Relaxed surfaces of MgSnAlGaN4 (P-421c)

Miller indices refer to the conventional cell with roughly a = 9.2 Å, c = 9.3 Å. A slab's termination, or an adsorbate's site, needn't be the most stable one. Unless it was free, the lattice is the bulk crystal's, which may come from another functional.

A (110) slab (16 Al, 16 Ga, 16 Mg, 64 N and 16 Sn atoms), relaxed in r2SCAN with the first 64 atoms held:
128
Lattice="9.2494 0 0 0 13.0666 0 0 0 25.9371" pbc="T T F"
Sn 3.454 1.585 10.546
N 0.137 3.267 10.549
N 4.762 3.267 10.549
Sn 8.078 4.949 10.546
N 4.586 6.656 10.47
Al 3.445 8.152 10.52
N 4.487 9.8 10.549
N 9.112 9.8 10.549
Al 8.069 11.448 10.52
N 9.211 12.944 10.47
Sn 8.078 1.585 10.552
Sn 3.454 4.949 10.552
N 9.211 6.656 10.628
Al 8.069 8.152 10.578
Al 3.445 11.448 10.578
N 4.586 12.944 10.628
N 2.318 8.106 12.035
N 6.943 11.494 12.035
Mg 1.146 0.004 12.244
N 6.794 1.644 12.158
N 2.306 1.78 12.243
Al 5.805 3.237 12.197
Al 1.18 3.296 12.197
N 6.931 4.753 12.243
N 2.169 4.889 12.158
Mg 5.771 6.529 12.244
Ga 1.133 6.55 12.193
N 7.08 8.191 12.171
Sn 1.171 9.803 12.231
Sn 5.796 9.797 12.231
N 2.456 11.409 12.171
Ga 5.758 13.05 12.193
N 4.663 3.188 13.693
N 0.038 3.346 13.693
N 0 0 13.816
N 4.625 0 13.816
Ga 3.492 1.623 13.799
Mg 8.103 1.572 13.82
Ga 8.116 4.91 13.799
Mg 3.479 4.961 13.82
N 0 6.533 13.816
N 4.625 6.533 13.816
Mg 3.479 8.105 13.811
Ga 8.116 8.156 13.832
Ga 3.492 11.444 13.832
Mg 8.103 11.495 13.811
N 0.038 9.721 13.938
N 4.663 9.879 13.938
Ga 5.758 0.017 15.439
Sn 1.171 3.264 15.4
Sn 5.796 3.269 15.4
Ga 1.133 6.517 15.439
Mg 5.771 6.538 15.388
N 6.931 8.314 15.388
Al 1.18 9.771 15.435
Al 5.805 9.829 15.435
N 2.306 11.286 15.388
Mg 1.146 13.062 15.388
N 2.456 1.658 15.46
N 7.08 4.875 15.46
N 2.169 8.178 15.474
N 6.794 11.422 15.474
N 6.943 1.572 15.596
N 2.318 4.961 15.596
N 4.574 9.688 7.203
N 9.199 9.912 7.203
N 4.406 0.011 7.294
N 9.246 0.033 7.327
Mg 3.516 1.742 7.279
Mg 8.14 4.791 7.279
N 4.621 6.501 7.327
N 9.031 6.523 7.294
Mg 8.129 8.225 7.27
Mg 3.504 11.375 7.27
N 0.05 3.205 7.405
N 4.675 3.328 7.405
Ga 3.729 8.084 7.537
Ga 8.354 11.516 7.537
Ga 8.38 1.657 7.553
Ga 3.755 4.877 7.553
Mg 5.746 0.029 8.779
N 6.91 1.749 8.847
Al 1.177 3.254 8.827
Al 5.802 3.279 8.827
N 2.285 4.784 8.847
Mg 1.121 6.504 8.779
Sn 1.159 9.789 8.82
Sn 5.784 9.811 8.82
Ga 1.175 0.001 8.885
N 2.191 1.653 8.93
N 6.816 4.88 8.93
Ga 5.8 6.532 8.885
N 2.392 8.152 8.932
N 7.017 11.448 8.932
N 6.955 8.112 9.037
N 2.33 11.488 9.037
N 4.586 0.126 17.054
Al 3.481 1.674 17.051
N 9.123 3.241 17.078
N 4.499 3.292 17.078
Al 8.106 4.859 17.051
N 9.211 6.407 17.054
Sn 8.123 8.123 17.065
N 4.708 9.74 17.089
N 0.083 9.86 17.089
Sn 3.498 11.477 17.065
N 9.156 0.141 17.216
Al 8.017 1.679 17.171
Al 3.393 4.854 17.171
N 4.531 6.392 17.216
Sn 3.377 8.076 17.153
Sn 8.001 11.524 17.153
Ga 1.349 0.052 18.423
Ga 5.974 6.482 18.423
Al 5.978 9.745 18.472
Al 1.353 9.855 18.472
N 2.375 1.567 18.559
N 6.999 4.966 18.559
Mg 5.88 0.043 18.703
N 6.985 1.68 18.703
N 2.36 4.854 18.703
Mg 1.255 6.49 18.703
N 6.789 8.149 18.659
N 2.165 11.451 18.659
N 2.133 8.293 18.758
N 6.758 11.306 18.758
Sn 1.19 3.232 18.871
Sn 5.814 3.302 18.871

A (101) slab (16 Al, 16 Ga, 16 Mg, 64 N and 16 Sn atoms), relaxed in r2SCAN:
128
Lattice="9.2395 0 0 0 13.0736 0 0 0 27.6322" pbc="T T F"
N 4.526 12.945 6.984
N 4.562 3.34 7.423
N 4.375 6.539 7.358
N 4.569 9.84 7.376
Sn 3.697 1.563 7.485
Ga 3.65 11.419 7.522
Al 3.688 4.899 7.589
Ga 3.702 8.246 7.617
N 1.988 1.6 8.699
Sn 6.019 6.567 8.69
N 2.077 11.514 8.672
Mg 5.943 13.005 8.693
N 6.872 1.742 8.819
Al 5.885 3.29 8.835
N 2.28 4.816 8.793
Ga 5.954 9.844 8.791
N 6.872 4.806 8.853
N 2.301 8.245 8.938
N 7.005 8.284 8.861
Sn 0.892 9.803 8.916
Mg 1.164 6.537 9.05
N 7.066 11.345 9.048
Al 1.245 13.065 9.121
Ga 1.282 3.268 9.187
N 4.564 13.047 10.288
Sn 7.974 1.679 10.454
N 4.733 3.293 10.495
Mg 8.071 4.955 10.474
N 4.606 9.697 10.452
Mg 3.482 11.411 10.521
N 9.238 12.996 10.489
Mg 3.56 1.616 10.628
N 0.118 3.233 10.639
Sn 3.507 4.926 10.619
N 9.231 6.528 10.554
N 4.59 6.687 10.614
Mg 8.093 8.124 10.579
Al 3.451 8.236 10.561
Al 8.063 11.398 10.558
N 9.221 9.934 10.733
Mg 5.684 0.012 12.007
N 2.344 8.281 12.089
Sn 5.788 9.812 12.111
Al 1.168 3.259 12.216
Ga 5.753 3.295 12.173
N 2.263 4.781 12.249
N 6.768 4.963 12.187
Mg 1.099 6.567 12.16
Al 5.739 6.552 12.183
Ga 1.155 9.81 12.249
N 7.028 11.46 12.155
N 2.266 1.728 12.267
N 6.93 1.724 12.257
N 6.857 8.069 12.303
N 2.329 11.388 12.307
Sn 1.156 13.069 12.297
N 9.219 3.179 13.726
N 4.599 6.46 13.689
Al 8.026 1.64 13.777
Ga 3.454 1.67 13.837
N 4.603 3.271 13.795
Ga 3.449 4.883 13.815
Sn 8.036 4.959 13.792
Sn 3.416 8.135 13.84
Ga 8.069 8.211 13.817
N 9.223 9.824 13.838
Ga 8.074 11.425 13.795
N 4.445 13.041 13.777
N 9.065 0.054 13.855
N 9.219 6.635 13.943
N 4.599 9.915 13.906
Al 3.406 11.455 13.855
Sn 5.776 0.026 15.335
N 6.949 1.707 15.325
N 2.237 5.026 15.329
Ga 5.774 3.285 15.384
Al 1.12 6.543 15.45
N 2.148 8.131 15.445
N 6.883 8.313 15.383
Al 5.788 9.836 15.416
N 2.311 11.371 15.375
N 6.885 11.366 15.366
N 2.408 1.634 15.478
Sn 1.168 3.282 15.521
N 6.964 4.814 15.544
Mg 5.719 6.527 15.472
Ga 1.133 9.799 15.459
Mg 1.065 0.009 15.625
N 4.601 3.161 16.899
N 9.21 6.407 17.018
Sn 8.127 8.169 17.013
N 4.738 9.861 16.994
Mg 8.18 11.478 17.004
N 4.618 0.098 17.144
Al 3.443 1.696 17.074
Mg 8.101 1.683 17.111
Al 8.071 4.859 17.071
Mg 3.473 4.97 17.053
N 4.611 6.566 17.078
N 0.113 9.802 17.137
N 9.226 3.398 17.18
Mg 3.451 8.14 17.158
Sn 3.354 11.415 17.178
N 9.183 0.048 17.344
Ga 5.902 9.826 18.445
Al 5.864 0.03 18.511
N 2.446 1.749 18.584
Mg 5.783 6.558 18.582
Sn 5.512 3.292 18.716
N 6.921 4.85 18.694
Ga 1.335 3.251 18.842
N 2.385 4.811 18.772
N 2.252 8.289 18.779
N 6.899 8.278 18.839
Al 1.265 9.805 18.797
N 2.252 11.352 18.813
Mg 1.324 0.09 18.94
Sn 1.4 6.527 18.942
N 6.608 11.494 18.933
N 6.697 1.58 18.96
Ga 8.321 4.848 20.015
Al 8.308 8.196 20.043
Ga 8.27 1.676 20.11
Sn 8.316 11.532 20.147
N 9.182 9.754 20.21
N 9.189 3.254 20.256
N 8.995 6.556 20.274
N 9.146 0.149 20.649

A (111) slab (16 Al, 16 Ga, 16 Mg, 64 N and 16 Sn atoms), relaxed in r2SCAN with the first 41 atoms held:
128
Lattice="13.0666 0 0 6.5333 11.3241 0 0 0 24.9746" pbc="T T F"
N 6.533 0.016 10.533
N 13.067 0.016 10.533
N 11.286 2.807 10.579
N 14.725 2.971 10.607
N 13.189 5.601 10.575
N 9.8 5.79 10.612
N 14.725 8.62 10.625
N 4.961 8.429 10.657
N 9.879 11.301 10.655
Al 3.296 0.046 12.536
Ga 6.55 0.005 12.512
Mg 13.071 0.045 12.478
Sn 9.803 0.058 12.503
Mg 4.961 2.86 12.536
Mg 8.105 2.855 12.543
Ga 11.444 2.878 12.534
Ga 13.083 5.655 12.529
Al 4.915 8.475 12.544
Sn 8.118 8.501 12.523
Sn 11.482 8.497 12.528
Al 14.685 8.509 12.496
Ga 14.689 2.858 12.561
Mg 6.538 5.637 12.578
Sn 3.269 5.664 12.583
Al 9.829 5.691 12.56
N 4.889 0.831 13.139
N 1.78 0.993 13.148
N 9.879 3.895 13.123
N 11.422 6.522 13.098
N 14.639 6.714 13.084
N 16.333 9.343 13.122
N 13.189 9.47 13.115
N 6.533 3.793 13.201
N 13.067 3.793 13.201
N 8.314 6.585 13.248
N 6.411 9.379 13.244
N 8.106 0.882 13.325
N 11.409 1.073 13.293
N 3.188 3.754 13.323
N 4.875 6.748 13.275
N 9.8 9.568 13.28
Sn 11.411 1.022 6.664
Sn 8.062 1.028 6.815
Sn 3.326 3.816 6.8
Sn 9.849 9.427 6.761
Mg 11.438 6.633 7.362
Mg 14.709 6.596 7.379
Mg 13.08 9.485 7.432
Al 1.61 0.929 7.583
Al 4.884 0.909 7.626
Ga 13.137 3.737 7.577
Al 9.83 3.765 7.564
Ga 4.952 6.623 7.559
Ga 8.202 6.642 7.586
Ga 6.525 9.513 7.556
Al 16.353 9.514 7.558
N 13.151 1.889 7.699
N 13.085 7.564 7.726
N 8.123 10.443 7.659
N 17.947 10.359 7.656
N 3.241 1.771 7.821
N 11.454 4.61 7.762
N 8.392 4.819 7.797
N 6.559 7.604 7.781
N 16.44 7.685 7.777
N 6.43 1.721 7.887
N 9.825 1.987 7.909
N 4.761 4.861 7.906
N 9.744 7.597 7.95
N 14.829 10.4 7.88
N 11.342 10.451 7.897
N 14.698 4.65 7.981
Al 4.9 4.686 9.747
Ga 6.558 1.861 9.794
Al 9.788 1.871 9.839
Mg 13.07 7.588 9.798
Sn 8.095 4.676 9.873
Al 14.714 4.689 9.897
Al 9.795 7.626 9.861
Sn 16.321 7.572 9.944
Mg 8.155 10.392 9.938
Ga 11.43 10.391 9.907
Ga 14.678 10.476 9.869
Mg 18 10.461 9.909
Sn 3.285 1.919 10.01
Mg 13.025 1.862 9.976
Sn 11.466 4.729 9.977
Ga 6.529 7.548 9.997
N 9.728 0.103 10.416
N 8.195 2.725 10.402
N 5.006 2.94 10.399
N 3.272 5.548 10.421
N 6.391 5.675 10.385
N 8.182 8.373 10.416
N 11.319 8.528 10.428
Al 11.459 0.993 15.236
Mg 14.693 6.575 15.225
Mg 13.054 9.487 15.227
Al 8.207 0.835 15.31
Sn 4.93 0.941 15.286
Sn 1.64 0.981 15.305
Ga 13.062 3.748 15.257
Al 3.262 3.775 15.253
Sn 9.813 3.766 15.262
Ga 8.16 6.662 15.289
Ga 6.571 9.456 15.312
Al 9.74 9.463 15.273
Sn 16.495 9.533 15.262
Mg 6.492 3.799 15.368
Ga 4.829 6.676 15.373
N 14.714 4.6 15.493
N 9.803 1.752 15.613
N 4.748 4.809 15.591
Mg 11.53 6.711 15.591
N 6.502 7.575 15.618
N 9.73 7.658 15.591
N 6.691 1.809 15.703
N 12.972 1.919 15.678
N 11.53 4.709 15.745
N 8.161 4.832 15.724
N 8.191 10.324 15.686
N 11.301 10.303 15.662
N 18.15 10.544 15.677
N 3.309 2.03 15.827
N 16.322 7.644 16.013
N 14.777 10.38 15.976
N 13.245 7.669 16.128
Mg 14.731 8.553 17.108

A (102) slab (24 Al, 24 Ga, 24 Mg, 96 N and 24 Sn atoms), relaxed in r2SCAN:
192
Lattice="9.2395 0 0 0 20.6646 0 0 0 27.7066" pbc="T T F"
Mg 1.469 16.915 7.257
N 0.689 3.953 7.602
N 2.437 18.603 7.662
N 2.466 7.818 7.764
Sn 3.598 14.917 8.005
Sn 2.294 5.537 8.211
Mg 7.949 14.965 8.209
Sn 1.436 9.463 8.262
N 8.489 12.895 8.316
Sn 1.376 20.159 8.26
Ga 8.551 4.855 8.449
N 9.188 16.445 8.399
N 7.085 1.095 8.692
N 2.135 1.258 8.677
N 4.351 6.065 8.818
N 2.173 11.262 8.79
N 7.561 12.189 8.784
N 4.546 16.592 8.933
Mg 6.055 2.824 9.032
Al 1.245 2.818 9.065
N 0.149 6.378 9.096
Ga 5.582 13.205 9.1
Al 3.521 18.104 9.114
Ga 5.489 0.427 9.192
Al 3.624 7.72 9.239
Al 1.159 12.72 9.27
Mg 8.224 17.943 9.261
N 7.04 4.445 9.583
N 9.057 9.428 9.569
Ga 8.295 7.728 9.697
N 4.449 9.294 9.722
N 2.216 14.212 9.655
N 6.768 14.601 9.833
N 4.497 19.629 9.75
N 9.206 19.703 9.754
N 2.111 4.248 9.926
Al 8.138 0.553 10.106
Al 5.679 5.724 10.071
Mg 1.135 15.966 10.054
Ga 3.518 10.893 10.16
Al 8.153 10.923 10.215
Mg 3.223 0.622 10.297
Al 5.67 16.054 10.27
N 4.743 1.967 10.367
N 9.224 2.099 10.595
N 6.762 7.203 10.629
N 2.283 17.716 10.613
Ga 1.167 5.771 10.67
N 4.635 12.439 10.688
N 2.422 7.261 10.769
N 0.033 12.343 10.803
N 6.899 17.444 10.787
Mg 3.593 3.595 11.112
Sn 5.755 8.906 11.189
Ga 3.415 13.945 11.186
Sn 8.046 3.699 11.282
Mg 1.241 8.843 11.337
Sn 8.028 14.009 11.334
Ga 1.108 19.114 11.271
Sn 5.823 19.11 11.263
N 6.961 10.519 11.59
N 7.081 0.035 11.679
N 4.846 5.153 11.737
N 4.583 15.457 11.724
N 2.506 10.394 11.83
N 0.014 15.569 11.859
N 2.231 20.598 11.936
N 0.026 5.145 12.056
Mg 5.729 1.572 12.172
Ga 5.76 11.951 12.219
Sn 3.374 17.035 12.214
Sn 1.104 1.596 12.349
Sn 3.55 6.659 12.343
Ga 8.095 17.083 12.305
Mg 7.983 6.753 12.39
Sn 1.254 11.886 12.424
N 9.175 8.277 12.659
N 2.301 13.604 12.792
N 9.213 18.634 12.808
N 6.909 3.144 12.906
N 2.313 3.16 12.931
N 6.958 13.333 12.949
N 4.586 18.689 12.905
N 4.67 8.353 12.98
Mg 8.122 9.802 13.293
Al 3.502 9.876 13.325
Al 1.158 15.018 13.26
Ga 8.082 20.172 13.297
Al 1.197 4.623 13.401
Ga 5.749 4.648 13.377
Al 3.379 20.166 13.357
Mg 5.675 14.97 13.457
N 4.646 11.316 13.696
N 4.446 0.993 13.8
N 2.122 16.541 13.764
N 6.924 16.692 13.814
N 9.066 1.103 13.907
N 2.304 6.069 13.893
N 6.742 6.22 13.943
N 0.026 11.445 14.01
Mg 1.055 7.791 14.25
Al 7.998 2.595 14.349
Ga 1.129 18.113 14.33
Al 5.817 18.138 14.305
Ga 3.462 2.589 14.409
Al 5.778 7.743 14.447
Al 8.122 12.885 14.382
Mg 3.502 12.959 14.413
N 0.05 14.408 14.726
N 9.206 4.072 14.801
N 2.338 9.428 14.757
N 2.289 19.617 14.801
N 6.933 19.601 14.776
N 4.593 4.127 14.898
N 6.921 9.157 14.915
N 4.556 14.484 15.048
Sn 5.873 10.875 15.282
Mg 3.363 16.008 15.316
Sn 5.724 0.501 15.357
Ga 3.475 5.678 15.401
Sn 8.17 16.102 15.363
Mg 1.109 0.525 15.535
Sn 7.993 5.726 15.493
Ga 1.14 10.81 15.487
N 4.646 17.616 15.65
N 6.851 2.163 15.771
N 4.634 7.192 15.848
N 7.126 12.367 15.877
N 2.462 2.062 16.028
N 9.203 7.304 15.983
N 0.226 17.608 15.97
N 2.341 12.242 16.117
Ga 5.728 3.647 16.436
Sn 1.203 3.651 16.444
Sn 3.408 8.752 16.372
Mg 5.861 13.918 16.369
Sn 3.427 19.062 16.424
Ga 8.034 8.816 16.521
Sn 1.135 13.855 16.517
Mg 8.213 19.166 16.595
N 2.279 5.317 16.919
N 4.653 10.418 16.904
N 7.042 15.5 16.938
N 0.015 10.322 17.018
Ga 5.786 16.99 17.037
N 6.902 5.045 17.094
N 2.142 15.558 17.077
N 4.604 20.662 17.111
N 0.124 0.129 17.34
Mg 7.843 1.474 17.41
Al 1.051 6.707 17.437
Al 3.533 11.838 17.491
Ga 8.138 11.868 17.547
Al 3.518 1.543 17.601
Al 1.06 17.037 17.636
Mg 5.755 6.795 17.653
N 6.731 18.513 17.781
N 2.148 8.16 17.874
N 4.586 3.058 17.953
N 9.116 3.132 17.956
N 9.069 13.467 17.984
Ga 3.675 15.033 18.009
N 6.836 8.549 18.052
N 4.437 13.333 18.138
N 2.421 18.316 18.124
Mg 3.604 4.818 18.446
Al 5.779 10.041 18.436
Ga 0.869 1.669 18.515
Al 8.244 15.041 18.467
Al 8.14 4.657 18.593
Ga 0.962 9.556 18.607
N 4.769 16.383 18.611
Al 5.865 19.943 18.641
Mg 1.436 19.937 18.675
N 9.166 6.169 18.773
N 2.941 10.572 18.923
N 6.793 11.499 18.916
N 8.971 16.696 18.889
N 6.755 0.838 19.03
N 2.466 1.002 19.014
N 4.568 6.316 19.307
Ga 3.931 17.906 19.257
Sn 5.996 2.602 19.447
N 3.869 9.866 19.39
Sn 6.056 13.298 19.444
Mg 3.33 7.796 19.498
Sn 6.914 17.224 19.495
Sn 8.217 7.844 19.701
N 7.085 14.943 19.943
N 7.057 4.158 20.045
N 5.309 18.808 20.104
Mg 6.088 5.846 20.449
